Relaxed surfaces of LiSiB (P63mc)

Miller indices refer to the conventional cell with roughly a = 3.5 Å, c = 5.8 Å. A slab's termination, or an adsorbate's site, needn't be the most stable one. Unless it was free, the lattice is the bulk crystal's, which may come from another functional.

A (0001) slab (6 B, 6 Li and 6 Si atoms), relaxed in r2SCAN with the first 8 atoms held:
18
Lattice="3.5155 0 0 -1.7577 3.0445 0 0 0 30.0569" pbc="T T F"
Si 0 2.03 11.431
Li 0 0 12.828
B 0 2.03 13.651
Si 1.758 1.015 14.33
Li 0 0 15.727
B 1.758 1.015 16.55
Si 0 2.03 17.229
Li 0 0 18.626
Li 0 0 6.701
B 0 2.03 7.961
Si 1.758 1.015 8.325
Li 0 0 9.8
B 1.758 1.015 10.893
B 0 2.03 19.49
Si 1.758 1.015 20.138
Li 0 0 21.589
B 1.758 1.015 22.516
Si 0 2.03 22.998

A (10-10) slab (10 B, 10 Li and 10 Si atoms), relaxed in r2SCAN:
30
Lattice="3.5155 0 0 0 5.7981 0 0 0 29.2824" pbc="T T F"
Li 0 1.293 6.83
B 1.758 2.002 8.207
Si 1.758 0.052 8.281
Si 0 2.852 8.85
B 0 4.979 8.919
Li 1.758 4.122 10.047
Li 1.758 1.446 10.232
B 0 2.193 11.105
Si 0 5.765 11.051
Si 1.758 2.873 12.126
B 1.758 5.09 12.077
Li 0 1.343 13.125
Li 0 4.279 13.098
Si 1.758 5.766 14.132
B 1.758 2.184 14.151
B 0 5.083 15.132
Si 0 2.867 15.151
Li 1.758 1.38 16.185
Li 1.758 4.242 16.157
B 0 2.191 17.205
Si 0 5.772 17.157
Si 1.758 2.866 18.231
B 1.758 5.092 18.178
Li 0 4.345 19.05
Li 0 1.223 19.236
B 1.758 2.08 20.363
Si 1.758 5.751 20.432
Si 0 2.951 21.002
B 0 4.901 21.076
Li 1.758 4.192 22.452

A (10-13) slab (14 B, 14 Li and 14 Si atoms), relaxed in r2SCAN with the first 15 atoms held:
42
Lattice="3.5155 0 0 1.7577 10.8184 0 0 0 25.2389" pbc="T T F"
Li 3.515 3.826 10.686
Si 1.758 5.488 11.41
Li 1.758 7.951 11.502
B 3.515 9.248 11.653
Si 1.758 10.469 11.682
B 1.758 3.411 11.925
Li 1.758 1.256 12.318
Si 3.515 2.918 13.042
Li 3.515 5.38 13.134
B 1.758 6.678 13.285
Si 3.515 7.899 13.314
B 3.515 0.84 13.557
Li 1.758 9.504 13.95
Si 1.758 0.347 14.674
Li 1.758 2.81 14.766
Li 3.515 2.427 6.847
Li 3.515 8.977 7.228
B 1.758 1.38 7.985
Si 3.515 0.244 8.242
B 1.758 3.165 8.263
Si 3.515 4.362 8.365
Li 1.758 6.468 8.492
B 1.758 8.892 8.689
Si 3.515 8.138 9.639
Li 3.515 10.529 9.879
Si 1.758 2.201 10.114
B 3.515 5.969 10.198
B 3.515 1.106 10.29
B 3.515 4.171 14.853
Si 1.758 5.345 14.939
B 3.515 9.107 15.183
Li 3.515 7.01 15.607
Li 3.515 1.006 16.278
Si 1.758 8.707 16.362
Si 3.515 3.364 16.768
B 1.758 6.452 16.786
B 1.758 2.26 17.112
Si 3.515 5.829 17.746
B 1.758 10.177 17.832
Si 1.758 0.333 17.88
Li 3.515 8.661 18.598
Li 1.758 4.267 18.691

A (11-20) slab (12 B, 12 Li and 12 Si atoms), relaxed in r2SCAN:
36
Lattice="5.7981 0 0 0 6.089 0 0 0 22.8486" pbc="T T F"
Li 1.31 0.157 6.632
Li 4.209 5.932 6.632
Si 2.991 2.182 7.126
Si 0.092 3.907 7.126
B 4.949 2.125 7.193
B 2.05 3.964 7.193
B 2.144 0.998 8.718
Si 5.742 0.966 8.683
Si 2.843 5.123 8.683
B 5.043 5.091 8.718
Li 1.323 2.944 8.954
Li 4.222 3.145 8.954
Li 1.342 0.012 10.486
Li 4.241 6.077 10.486
Si 2.866 2.022 10.568
B 5.078 2.029 10.556
B 2.179 4.06 10.556
Si 5.765 4.067 10.568
B 2.179 1.015 12.293
Si 5.765 1.023 12.281
Si 2.866 5.066 12.281
B 5.078 5.074 12.293
Li 4.241 3.033 12.363
Li 1.342 3.056 12.363
Li 4.222 0.1 13.895
Li 1.323 5.988 13.895
B 5.043 2.046 14.13
B 2.144 4.043 14.13
Si 2.843 2.078 14.166
Si 5.742 4.011 14.166
Si 0.092 0.863 15.723
B 2.05 0.92 15.655
Si 2.991 5.226 15.723
B 4.949 5.169 15.655
Li 4.209 2.887 16.217
Li 1.31 3.202 16.217
